Relaxed structures: P63/mmc Lu(0001) on Fm-3m ScB12(111)

9 cells of Lu(0001) on 4 of ScB12(111), with [2-1-10] along [10-1]; the film is strained by −0.4% and −0.4% in the plane and +0.2% along its normal. The learned potential PET-MAD placed the film on the substrate, for up to three pairs of terminations. DFT then relaxed up to 6 Å on each side of the interface, with the rest of the substrate held and the rest of the film rigid, and the same atoms of each slab alone.

The interface (B144Lu45Sc12), relaxed in r2SCAN+rVV10:
201
Lattice="10.4628 0 0 -5.2314 9.061 0 0 0 38.4" pbc="T T F"
B 2.627 0.598 7.117
B 7.858 0.598 7.117
B 1.822 1.978 7.124
B 3.417 1.983 7.114
B 7.053 1.978 7.124
B 8.648 1.983 7.114
B 0.011 5.128 7.117
B 5.243 5.128 7.117
B -0.794 6.508 7.124
B 0.801 6.514 7.114
B 4.437 6.508 7.124
B 6.032 6.514 7.114
Sc 5.225 -0.001 7.848
Sc 10.456 -0.001 7.848
Sc 2.609 4.53 7.848
Sc 7.841 4.53 7.848
B -0.865 2.529 8.347
B 0.863 2.526 8.347
B 4.366 2.529 8.347
B 6.094 2.526 8.347
B 0.004 4.023 8.34
B 5.236 4.023 8.34
B -3.481 7.059 8.347
B -1.753 7.056 8.347
B 1.75 7.059 8.347
B 3.478 7.056 8.347
B -2.611 8.554 8.34
B 2.62 8.554 8.34
B 1.728 0.02 9.792
B 3.502 0.02 9.796
B 6.959 0.02 9.792
B 8.734 0.02 9.796
B 0.881 1.483 9.794
B 4.346 1.485 9.794
B 6.112 1.483 9.794
B 9.577 1.485 9.794
B 1.77 3.015 9.804
B 3.46 3.016 9.803
B 7.001 3.015 9.804
B 8.691 3.016 9.803
B -0.888 4.551 9.792
B 0.887 4.551 9.796
B 4.344 4.551 9.792
B 6.118 4.551 9.796
B -1.735 6.014 9.794
B 1.73 6.015 9.794
B 3.497 6.014 9.794
B 6.962 6.015 9.794
B -0.846 7.545 9.804
B 0.844 7.547 9.803
B 4.386 7.545 9.804
B 6.075 7.547 9.803
B 0.001 2 11.237
B 5.232 2 11.237
B -0.883 3.532 11.239
B 0.882 3.534 11.24
B 4.348 3.532 11.239
B 6.114 3.534 11.24
B -2.615 6.531 11.237
B 2.617 6.531 11.237
B -3.499 8.062 11.239
B -1.733 8.064 11.24
B 1.733 8.062 11.239
B 3.498 8.064 11.24
Sc 2.616 1.51 11.917
Sc 7.847 1.51 11.917
Sc 0 6.041 11.917
Sc 5.231 6.041 11.917
B 0 1.023 12.606
B 5.231 1.023 12.606
B -1.73 4.019 12.606
B 1.73 4.019 12.606
B 3.502 4.019 12.606
B 6.961 4.019 12.606
B -2.616 5.554 12.606
B 2.616 5.554 12.606
B -4.345 8.55 12.606
B -0.886 8.55 12.606
B 0.886 8.55 12.606
B 4.345 8.55 12.606
B 1.772 0 14.053
B 3.459 0 14.053
B 7.003 0 14.053
B 8.691 0 14.053
B -0.886 1.535 14.053
B 0.886 1.535 14.053
B 4.345 1.535 14.053
B 6.117 1.535 14.053
B -1.73 2.996 14.053
B 1.73 2.996 14.053
B 3.502 2.996 14.053
B 6.961 2.996 14.053
B -0.844 4.531 14.053
B 0.844 4.531 14.053
B 4.388 4.531 14.053
B 6.075 4.531 14.053
B -3.502 6.065 14.053
B -1.73 6.065 14.053
B 1.73 6.065 14.053
B 3.502 6.065 14.053
B -4.345 7.526 14.053
B -0.886 7.526 14.053
B 0.886 7.526 14.053
B 4.345 7.526 14.053
B 0.879 0.48 15.468
B 4.354 0.515 15.467
B 6.126 0.518 15.497
B 9.569 0.514 15.496
B 7.846 3.493 15.498
B -1.731 5.03 15.469
B 6.992 5.047 15.466
B 5.227 8.041 15.471
B -0.023 8.062 15.465
B 2.578 3.496 15.571
B 3.538 5.008 15.571
B 1.749 5.087 15.569
Sc -0.098 2.966 16.144
Sc 5.316 2.97 16.129
Sc 2.619 7.665 16.137
Sc -2.625 7.551 16.391
B 1.756 0.92 16.816
B 3.471 0.959 16.812
B -0.906 5.568 16.815
B 6.171 5.59 16.812
B -0.094 7.082 16.81
B 5.277 7.055 16.817
B 6.95 0.992 16.907
B 8.738 0.991 16.906
B 7.849 2.541 16.908
B 2.557 2.504 17.017
B 4.406 5.478 17.018
B 0.901 5.622 17.018
B 0.899 1.603 18.126
B 4.326 1.597 18.136
B -0.796 4.505 18.14
B 5.99 4.512 18.118
B 0.935 7.46 18.113
B 4.294 7.487 18.142
B 1.701 0.024 18.383
B 3.499 0.031 18.368
B -0.831 1.506 18.379
B 6.046 1.48 18.395
B -1.753 3.076 18.406
B 6.946 3.062 18.376
B -1.733 6.005 18.37
B 6.966 6.001 18.373
B -0.847 7.568 18.369
B 6.056 7.554 18.379
B 1.705 9.018 18.379
B 3.524 9.027 18.395
B 1.767 3.004 18.612
B 3.444 2.993 18.607
B 0.857 4.57 18.594
B 4.349 4.567 18.621
B 1.706 6.015 18.619
B 3.52 6.024 18.604
Lu -2.619 7.549 20.117
Lu 7.842 1.506 20.256
Lu 2.607 4.53 20.407
Lu 0.836 1.47 20.461
Lu 4.375 1.467 20.463
Lu -0.913 4.536 20.47
Lu 6.154 4.512 20.454
Lu 0.864 7.6 20.456
Lu 4.389 7.584 20.47
Lu -4.345 8.552 23.249
Lu -0.887 2.506 23.275
Lu 2.616 2.524 23.287
Lu 6.116 2.508 23.276
Lu -2.614 5.544 23.251
Lu 0.884 5.532 23.281
Lu 4.355 5.531 23.285
Lu -0.875 8.548 23.25
Lu 2.619 8.574 23.275
Lu 0.883 1.501 25.969
Lu 4.371 1.501 25.969
Lu 7.859 1.501 25.969
Lu -0.861 4.521 25.969
Lu 2.627 4.521 25.969
Lu 6.115 4.521 25.969
Lu -2.604 7.542 25.969
Lu 0.883 7.542 25.969
Lu 4.371 7.542 25.969
Lu -0.863 2.508 28.688
Lu 2.624 2.508 28.688
Lu 6.112 2.508 28.688
Lu -2.607 5.529 28.688
Lu 0.88 5.529 28.688
Lu 4.368 5.529 28.688
Lu -4.351 8.549 28.688
Lu -0.863 8.549 28.688
Lu 2.624 8.549 28.688
Lu 0.88 1.491 31.327
Lu 4.368 1.491 31.327
Lu 7.855 1.491 31.327
Lu -0.864 4.511 31.327
Lu 2.624 4.511 31.327
Lu 6.111 4.511 31.327
Lu -2.608 7.532 31.327
Lu 0.88 7.532 31.327
Lu 4.368 7.532 31.327

The strained slab of P63/mmc Lu(0001) alone (Lu45), relaxed in r2SCAN+rVV10:
45
Lattice="10.4628 0 0 -5.2314 9.061 0 0 0 24" pbc="T T F"
Lu 0.897 1.509 6.539
Lu 4.384 1.509 6.539
Lu 7.872 1.509 6.539
Lu -0.847 4.529 6.539
Lu 2.641 4.529 6.539
Lu 6.128 4.529 6.539
Lu -2.591 7.549 6.539
Lu 0.897 7.549 6.539
Lu 4.384 7.549 6.539
Lu -0.858 2.523 9.25
Lu 2.63 2.523 9.25
Lu 6.117 2.523 9.25
Lu -2.602 5.543 9.25
Lu 0.886 5.543 9.25
Lu 4.373 5.543 9.25
Lu -4.346 8.564 9.25
Lu -0.858 8.564 9.25
Lu 2.63 8.564 9.25
Lu 0.884 1.516 12
Lu 4.371 1.516 12
Lu 7.859 1.516 12
Lu -0.86 4.537 12
Lu 2.628 4.537 12
Lu 6.115 4.537 12
Lu -2.604 7.557 12
Lu 0.884 7.557 12
Lu 4.372 7.557 12
Lu -0.863 2.524 14.719
Lu 2.625 2.524 14.719
Lu 6.112 2.524 14.719
Lu -2.607 5.544 14.719
Lu 0.881 5.544 14.719
Lu 4.369 5.544 14.719
Lu -4.35 8.564 14.719
Lu -0.863 8.564 14.719
Lu 2.625 8.564 14.719
Lu 0.881 1.506 17.358
Lu 4.368 1.506 17.358
Lu 7.856 1.506 17.358
Lu -0.863 4.527 17.358
Lu 2.624 4.527 17.358
Lu 6.112 4.527 17.358
Lu -2.607 7.547 17.358
Lu 0.881 7.547 17.358
Lu 4.368 7.547 17.358

The interface (B144Lu45Sc12), relaxed in r2SCAN+rVV10:
201
Lattice="10.4628 0 0 -5.2314 9.061 0 0 0 38.4" pbc="T T F"
B 0.521 1.291 7.087
B 5.753 1.291 7.087
B -1.233 4.315 7.082
B 3.999 4.315 7.082
B -2.094 5.821 7.087
B 3.137 5.821 7.087
B -3.848 8.846 7.082
B 1.383 8.846 7.082
B 4.051 1.319 7.387
B 9.282 1.319 7.387
B 3.203 2.821 7.41
B 8.435 2.821 7.41
B 0.44 4.413 7.442
B 5.672 4.413 7.442
B 1.435 5.85 7.387
B 6.666 5.85 7.387
B 0.588 7.351 7.41
B 5.819 7.351 7.41
B -2.176 8.943 7.442
B 3.056 8.943 7.442
B 1.44 2.688 7.458
B 6.671 2.688 7.458
B -1.176 7.219 7.458
B 4.055 7.219 7.458
B 0.043 1.988 8.703
B 5.274 1.988 8.703
B -0.858 3.602 8.71
B 4.373 3.602 8.71
B -2.573 6.518 8.703
B 2.659 6.518 8.703
B -3.474 8.132 8.71
B 1.757 8.132 8.71
B 0.87 3.516 8.842
B 6.101 3.516 8.842
B -1.746 8.047 8.842
B 3.485 8.047 8.842
Sc 2.602 1.498 9.562
Sc 7.833 1.498 9.562
Sc -0.014 6.028 9.562
Sc 5.218 6.028 9.562
B 0.003 1.028 10.122
B 5.235 1.028 10.122
B -1.717 4.044 10.124
B 3.514 4.044 10.124
B -2.612 5.559 10.122
B 2.619 5.559 10.122
B -4.333 8.575 10.124
B 0.898 8.575 10.124
B 1.749 4.024 10.17
B 6.981 4.024 10.17
B -0.867 8.554 10.17
B 4.365 8.554 10.17
B 1.772 0 11.585
B 3.459 0 11.585
B 7.003 0 11.585
B 8.691 0 11.585
B -0.886 1.535 11.585
B 0.886 1.535 11.585
B 4.345 1.535 11.585
B 6.117 1.535 11.585
B -1.73 2.996 11.585
B 1.73 2.996 11.585
B 3.502 2.996 11.585
B 6.961 2.996 11.585
B -0.844 4.531 11.585
B 0.844 4.531 11.585
B 4.388 4.531 11.585
B 6.075 4.531 11.585
B -3.502 6.065 11.585
B -1.73 6.065 11.585
B 1.73 6.065 11.585
B 3.502 6.065 11.585
B -4.345 7.526 11.585
B -0.886 7.526 11.585
B 0.886 7.526 11.585
B 4.345 7.526 11.585
B 0.886 0.511 13.032
B 4.345 0.511 13.032
B 6.117 0.511 13.032
B 9.577 0.511 13.032
B 2.616 3.508 13.032
B 7.847 3.508 13.032
B -1.73 5.042 13.032
B 1.73 5.042 13.032
B 3.502 5.042 13.032
B 6.961 5.042 13.032
B 0 8.038 13.032
B 5.231 8.038 13.032
Sc 0 3.02 13.721
Sc 5.231 3.02 13.721
Sc -2.616 7.551 13.721
Sc 2.616 7.551 13.721
B 1.732 1.005 14.37
B 3.494 1.005 14.37
B 6.966 1.024 14.384
B 8.726 1.03 14.385
B 2.611 2.531 14.37
B 7.847 2.566 14.437
B -0.913 5.515 14.438
B 0.857 5.523 14.386
B 4.365 5.528 14.383
B 6.138 5.516 14.432
B -0.02 7.05 14.384
B 5.253 7.05 14.382
B -0.847 1.522 15.827
B 0.85 1.528 15.797
B 4.372 1.525 15.803
B 6.067 1.524 15.82
B 1.723 3.04 15.801
B 3.497 3.037 15.805
B 0.876 4.507 15.83
B 4.341 4.511 15.828
B 1.768 6.04 15.804
B 3.452 6.04 15.8
B -4.35 7.586 15.833
B -0.898 7.582 15.822
B 0.868 7.586 15.82
B 4.345 7.585 15.796
B -1.748 9.047 15.803
B 3.503 9.043 15.802
B -3.494 9.051 15.806
B 1.715 9.052 15.82
B 6.955 3.048 15.922
B 6.107 4.519 15.929
B -3.475 6.049 15.926
B -1.776 6.051 15.919
B -1.75 3.046 15.956
B -0.894 4.527 15.955
B 7.862 0.297 17.305
B 2.616 0.498 17.289
B 6.936 1.915 17.349
B 1.736 2.02 17.289
B 3.494 2.024 17.29
B -0.807 6.631 17.349
B 1.058 6.643 17.306
B 4.176 6.654 17.3
B 8.774 1.911 17.363
B 0.12 5.043 17.363
B 5.123 5.047 17.352
B 6.041 6.64 17.353
Sc 0.119 0.077 17.602
Sc 5.093 0.084 17.607
Sc 2.615 4.395 17.603
Sc 7.812 4.551 17.909
B 3.451 8.04 18.347
B 2.612 6.588 18.353
B 1.776 8.037 18.365
B -0.77 2.393 18.732
B 6.017 2.394 18.723
B 0.941 2.48 18.738
B 4.307 2.479 18.736
B 0.163 4.006 18.733
B 5.094 4.005 18.722
B -3.536 7.187 18.724
B -1.679 7.19 18.723
B -2.605 8.63 18.736
Lu 7.857 1.024 19.735
Lu 0.425 6.278 19.735
Lu 4.806 6.29 19.719
Lu 0.893 0.499 20.513
Lu 4.378 0.496 20.522
Lu 2.631 3.509 20.514
Lu -0.648 3.396 20.959
Lu 5.936 3.421 20.951
Lu -2.611 6.746 20.952
Lu 2.611 7.547 23.002
Lu 2.62 1.504 23.361
Lu 6.132 1.465 23.474
Lu 9.57 1.453 23.477
Lu -2.602 4.519 23.508
Lu 0.909 4.568 23.482
Lu 4.34 4.567 23.474
Lu -0.82 7.545 23.476
Lu 6.057 7.543 23.473
Lu 0.877 0.495 26.142
Lu 4.364 0.495 26.142
Lu 7.852 0.495 26.142
Lu -0.867 3.515 26.142
Lu 2.621 3.515 26.142
Lu 6.108 3.515 26.142
Lu -2.611 6.535 26.142
Lu 0.877 6.535 26.142
Lu 4.364 6.535 26.142
Lu 2.618 1.502 28.862
Lu 6.105 1.502 28.862
Lu 9.593 1.502 28.862
Lu 0.874 4.522 28.862
Lu 4.361 4.522 28.862
Lu 7.849 4.522 28.862
Lu -0.87 7.543 28.862
Lu 2.618 7.543 28.862
Lu 6.105 7.543 28.862
Lu 0.873 0.485 31.5
Lu 4.361 0.485 31.5
Lu 7.849 0.485 31.5
Lu -0.87 3.505 31.5
Lu 2.617 3.505 31.5
Lu 6.105 3.505 31.5
Lu -2.614 6.525 31.5
Lu 0.873 6.525 31.5
Lu 4.361 6.525 31.5
